Relaxed structures: R-3m KErS2(0001) on Pmn21 Ag3PS4(100)

10 cells of KErS2(0001) on 3 of Ag3PS4(100), with [1-100] along [010]; the film is strained by −0.5% and −2.2% in the plane and +1.1% along its normal. The learned potential PET-MAD placed the film on the substrate, for up to three pairs of terminations. DFT then relaxed up to 6 Å on each side of the interface, with the rest of the substrate held and the rest of the film rigid, and the same atoms of each slab alone.

The interface (54 Ag, 30 Er, 30 K, 18 P and 132 S atoms), relaxed in r2SCAN+rVV10:
264
Lattice="0 6.8547 0 -19.4661 0 0 0 0 60.48" pbc="T T F"
S -17.16 4.721 7.572
S -10.672 4.721 7.572
S -4.183 4.721 7.572
Ag -16.828 2.482 8.186
Ag -10.339 2.482 8.186
Ag -3.85 2.482 8.186
S -14.209 5.432 8.904
S -7.72 5.432 8.904
S -1.231 5.432 8.904
P -16.23 5.496 9.194
P -9.741 5.496 9.194
P -3.252 5.496 9.194
S -17.081 0.536 9.453
S -10.592 0.536 9.453
S -4.103 0.536 9.453
Ag -13.18 0.552 9.873
Ag -6.692 0.552 9.873
Ag -0.203 0.552 9.873
Ag -15.918 2.122 11.036
Ag -9.43 2.122 11.036
Ag -2.941 2.122 11.036
S -16.779 4.559 10.977
S -10.29 4.559 10.977
S -3.801 4.559 10.977
Ag -19.328 4.883 11.145
Ag -12.839 4.883 11.145
Ag -6.35 4.883 11.145
S -13.479 2.406 11.46
S -6.99 2.406 11.46
S -0.501 2.406 11.46
P -19.299 1.339 13.113
S -17.26 1.321 13.113
P -12.811 1.339 13.113
S -10.771 1.321 13.113
P -6.322 1.339 13.113
S -4.282 1.321 13.113
Ag -16.243 5.852 13.113
Ag -9.754 5.852 13.113
Ag -3.265 5.852 13.113
S -13.677 6.331 13.113
S -7.188 6.331 13.113
S -0.699 6.331 13.113
S -13.446 2.363 14.789
S -6.957 2.363 14.789
S -0.468 2.363 14.789
Ag -19.129 4.81 14.8
Ag -12.64 4.81 14.8
Ag -6.152 4.81 14.8
Ag -15.885 2.045 15.205
Ag -9.396 2.045 15.205
Ag -2.907 2.045 15.205
S -16.69 4.492 15.217
S -10.201 4.492 15.217
S -3.712 4.492 15.217
S -16.921 0.523 16.892
S -10.432 0.523 16.892
S -3.943 0.523 16.892
Ag -12.999 1.003 16.892
Ag -6.51 1.003 16.892
Ag -0.021 1.003 16.892
P -16.055 5.516 16.892
S -14.015 5.534 16.892
P -9.566 5.516 16.892
S -7.527 5.534 16.892
P -3.078 5.516 16.892
S -1.038 5.534 16.892
Ag -15.885 2.045 18.579
Ag -9.396 2.045 18.579
Ag -2.907 2.045 18.579
S -16.69 4.492 18.567
S -10.201 4.492 18.567
S -3.712 4.492 18.567
S -13.446 2.363 18.996
S -6.957 2.363 18.996
S -0.468 2.363 18.996
Ag -19.129 4.81 18.984
Ag -12.64 4.81 18.984
Ag -6.152 4.81 18.984
P -19.299 1.339 20.671
S -17.26 1.321 20.671
P -12.811 1.339 20.671
S -10.771 1.321 20.671
P -6.322 1.339 20.671
S -4.282 1.321 20.671
Ag -16.243 5.852 20.671
Ag -9.754 5.852 20.671
Ag -3.265 5.852 20.671
S -13.677 6.331 20.671
S -7.188 6.331 20.671
S -0.699 6.331 20.671
S -13.446 2.363 22.346
S -6.957 2.363 22.346
S -0.468 2.363 22.346
Ag -19.129 4.81 22.357
Ag -12.64 4.81 22.357
Ag -6.152 4.81 22.357
Ag -15.885 2.045 22.762
Ag -9.396 2.045 22.762
Ag -2.907 2.045 22.762
S -16.69 4.492 22.774
S -10.201 4.492 22.774
S -3.712 4.492 22.774
Ag -6.364 0.824 24.313
Ag -12.806 0.868 24.297
P -16.059 5.511 24.435
S -14.015 5.503 24.425
S -16.873 0.557 24.503
Ag -19.461 0.967 24.455
S -7.502 5.416 24.514
P -9.538 5.475 24.462
P -3.081 5.525 24.467
S -1.034 5.497 24.467
S -10.29 0.547 24.568
S -3.827 0.6 24.559
S -16.767 4.469 26.08
S -10.24 4.457 26.139
S -3.8 4.592 26.172
Ag -15.962 2.085 26.384
Ag -12.702 4.582 26.415
S -13.42 2.128 26.465
Ag -9.43 2.062 26.54
S -6.891 2.137 26.474
S -0.48 2.338 26.535
Ag -3.043 2.195 26.556
Ag -19.262 4.802 26.641
Ag -6.333 4.637 26.71
Ag -16.548 6.416 27.562
Ag -9.408 6.282 27.666
Ag -2.994 6.462 27.721
S -13.905 6.156 28.006
P -12.972 1.167 28.247
P -6.451 1.365 28.362
P -19.394 1.51 28.371
S -0.548 6.364 28.41
S -7.062 6.21 28.52
S -10.959 1.177 28.631
S -17.329 1.59 28.634
S -4.41 1.452 28.724
Ag -13.637 4.153 29.173
S -7.531 2.475 29.65
S -13.993 1.945 29.825
S -0.782 2.549 29.854
K -16.913 6.259 31.137
K -5.192 6.161 31.186
K -9.073 6.394 31.176
K -1.456 6.363 31.305
K -12.864 6.367 31.39
Ag -18.906 2.728 32.054
Ag -7.09 2.707 32.124
S -16.919 1.649 33.24
S -18.875 5.085 33.237
S -14.953 5.107 33.249
S -9.13 1.644 33.337
S -5.18 1.594 33.325
S -11.019 5.104 33.318
S -7.168 5.068 33.258
S -3.288 5.076 33.339
S -1.385 1.636 33.4
S -12.993 1.666 33.378
Er -16.877 3.936 34.729
Er -13.007 3.927 34.745
Er -18.846 0.516 34.806
Er -14.938 0.515 34.775
Er -11.083 0.51 34.834
Er -7.179 0.499 34.817
Er -9.141 3.923 34.79
Er -5.211 3.897 34.779
Er -1.351 3.918 34.797
Er -3.287 0.466 34.864
S -18.831 2.789 36.253
S -14.978 2.797 36.257
S -11.065 2.8 36.302
S -7.166 2.769 36.27
S -3.287 2.777 36.311
S -16.909 6.194 36.256
S -13.031 6.199 36.293
S -9.103 6.19 36.302
S -5.245 6.168 36.304
S -1.314 6.185 36.307
K -16.906 1.616 38.457
K -13.013 1.616 38.457
K -9.12 1.616 38.457
K -5.227 1.616 38.457
K -1.333 1.616 38.457
K -18.853 5.043 38.457
K -14.96 5.043 38.457
K -11.066 5.043 38.457
K -7.173 5.043 38.457
K -3.28 5.043 38.457
S -18.853 0.48 40.638
S -14.959 0.48 40.638
S -11.066 0.48 40.638
S -7.173 0.48 40.638
S -3.28 0.48 40.638
S -16.906 3.907 40.638
S -13.013 3.907 40.638
S -9.12 3.907 40.638
S -5.226 3.907 40.638
S -1.333 3.907 40.638
Er -18.853 2.759 42.129
Er -14.96 2.759 42.129
Er -11.066 2.759 42.129
Er -7.173 2.759 42.129
Er -3.28 2.759 42.129
Er -16.906 6.186 42.129
Er -13.013 6.186 42.129
Er -9.12 6.186 42.129
Er -5.227 6.186 42.129
Er -1.333 6.186 42.129
S -16.906 1.61 43.621
S -13.013 1.61 43.621
S -9.12 1.61 43.621
S -5.226 1.61 43.621
S -1.333 1.61 43.621
S -18.853 5.038 43.621
S -14.959 5.038 43.621
S -11.066 5.038 43.621
S -7.173 5.038 43.621
S -3.28 5.038 43.621
K -18.853 0.474 45.802
K -14.96 0.474 45.802
K -11.066 0.474 45.802
K -7.173 0.474 45.802
K -3.28 0.474 45.802
K -16.906 3.901 45.802
K -13.013 3.901 45.802
K -9.12 3.901 45.802
K -5.227 3.901 45.802
K -1.333 3.901 45.802
S -18.853 2.734 47.948
S -14.96 2.734 47.948
S -11.067 2.734 47.948
S -7.174 2.734 47.948
S -3.28 2.734 47.948
S -16.907 6.19 47.951
S -13.014 6.19 47.951
S -9.12 6.19 47.951
S -5.227 6.19 47.951
S -1.334 6.19 47.951
Er -16.909 1.618 49.497
Er -13.015 1.618 49.497
Er -9.122 1.618 49.497
Er -5.229 1.618 49.497
Er -1.336 1.618 49.497
Er -18.856 5.011 49.461
Er -14.963 5.011 49.461
Er -11.07 5.011 49.461
Er -7.176 5.011 49.461
Er -3.283 5.011 49.461
S -18.853 0.445 51.013
S -14.96 0.445 51.013
S -11.067 0.445 51.013
S -7.174 0.445 51.013
S -3.28 0.445 51.013
S -16.906 3.873 50.987
S -13.013 3.873 50.987
S -9.12 3.873 50.987
S -5.227 3.873 50.987
S -1.334 3.873 50.987
K -16.906 6.12 52.888
K -13.013 6.12 52.888
K -9.119 6.12 52.888
K -5.226 6.12 52.888
K -1.333 6.12 52.888

The strained slab of R-3m KErS2(0001) alone (30 Er, 30 K and 60 S atoms), relaxed in r2SCAN+rVV10:
120
Lattice="0 6.8547 0 -19.4661 0 0 0 0 34.56" pbc="T T F"
K -16.916 6.25 6.602
K -9.129 6.25 6.602
K -5.237 6.25 6.602
K -1.343 6.25 6.602
K -13.023 6.25 6.602
S -18.863 5.071 8.442
S -14.97 5.071 8.442
S -11.076 5.071 8.442
S -7.183 5.071 8.443
S -3.29 5.071 8.442
S -16.916 1.652 8.458
S -13.023 1.652 8.458
S -9.13 1.652 8.458
S -5.237 1.652 8.458
S -1.343 1.652 8.458
Er -16.916 3.9 9.928
Er -13.023 3.9 9.928
Er -9.13 3.901 9.928
Er -5.237 3.901 9.929
Er -1.343 3.9 9.928
Er -18.863 0.517 9.956
Er -14.97 0.517 9.956
Er -11.076 0.517 9.956
Er -7.183 0.517 9.956
Er -3.29 0.517 9.956
S -18.863 2.784 11.435
S -14.97 2.784 11.435
S -11.077 2.784 11.435
S -7.183 2.784 11.435
S -3.29 2.784 11.435
S -16.916 6.186 11.43
S -13.023 6.186 11.43
S -9.13 6.186 11.43
S -5.237 6.186 11.43
S -1.344 6.186 11.43
K -16.917 1.615 13.609
K -13.024 1.615 13.609
K -9.13 1.615 13.609
K -5.237 1.615 13.609
K -1.344 1.615 13.609
K -18.863 5.043 13.609
K -14.97 5.043 13.609
K -11.077 5.043 13.609
K -7.184 5.043 13.609
K -3.291 5.043 13.609
S -18.863 0.479 15.789
S -14.97 0.479 15.789
S -11.077 0.479 15.789
S -7.183 0.479 15.789
S -3.29 0.479 15.789
S -16.917 3.906 15.789
S -13.023 3.906 15.789
S -9.13 3.906 15.789
S -5.237 3.906 15.789
S -1.344 3.906 15.789
Er -18.863 2.758 17.281
Er -14.97 2.758 17.281
Er -11.077 2.758 17.281
Er -7.184 2.758 17.281
Er -3.29 2.758 17.281
Er -16.917 6.185 17.281
Er -13.023 6.185 17.281
Er -9.13 6.185 17.281
Er -5.237 6.185 17.281
Er -1.344 6.185 17.281
S -16.917 1.609 18.773
S -13.023 1.609 18.773
S -9.13 1.609 18.773
S -5.237 1.609 18.773
S -1.344 1.609 18.773
S -18.863 5.037 18.773
S -14.97 5.037 18.773
S -11.077 5.037 18.773
S -7.183 5.037 18.773
S -3.29 5.037 18.773
K -18.863 0.473 20.953
K -14.97 0.473 20.953
K -11.077 0.473 20.953
K -7.184 0.473 20.953
K -3.291 0.473 20.953
K -16.917 3.9 20.953
K -13.024 3.9 20.953
K -9.13 3.9 20.953
K -5.237 3.9 20.953
K -1.344 3.9 20.953
S -18.864 2.733 23.1
S -14.971 2.733 23.1
S -11.077 2.733 23.1
S -7.184 2.733 23.1
S -3.291 2.733 23.1
S -16.917 6.189 23.103
S -13.024 6.189 23.103
S -9.131 6.189 23.103
S -5.238 6.189 23.103
S -1.345 6.189 23.103
Er -16.919 1.617 24.649
Er -13.026 1.617 24.649
Er -9.133 1.617 24.649
Er -5.24 1.617 24.649
Er -1.346 1.617 24.649
Er -18.866 5.01 24.613
Er -14.973 5.01 24.613
Er -11.08 5.01 24.613
Er -7.187 5.01 24.613
Er -3.294 5.01 24.613
S -16.917 3.872 26.139
S -13.024 3.872 26.139
S -9.13 3.872 26.139
S -5.237 3.872 26.139
S -1.344 3.872 26.139
S -18.864 0.444 26.165
S -14.97 0.444 26.165
S -11.077 0.444 26.165
S -7.184 0.444 26.165
S -3.291 0.444 26.165
K -16.916 6.119 28.04
K -13.023 6.119 28.04
K -9.13 6.119 28.04
K -5.237 6.119 28.04
K -1.343 6.119 28.04
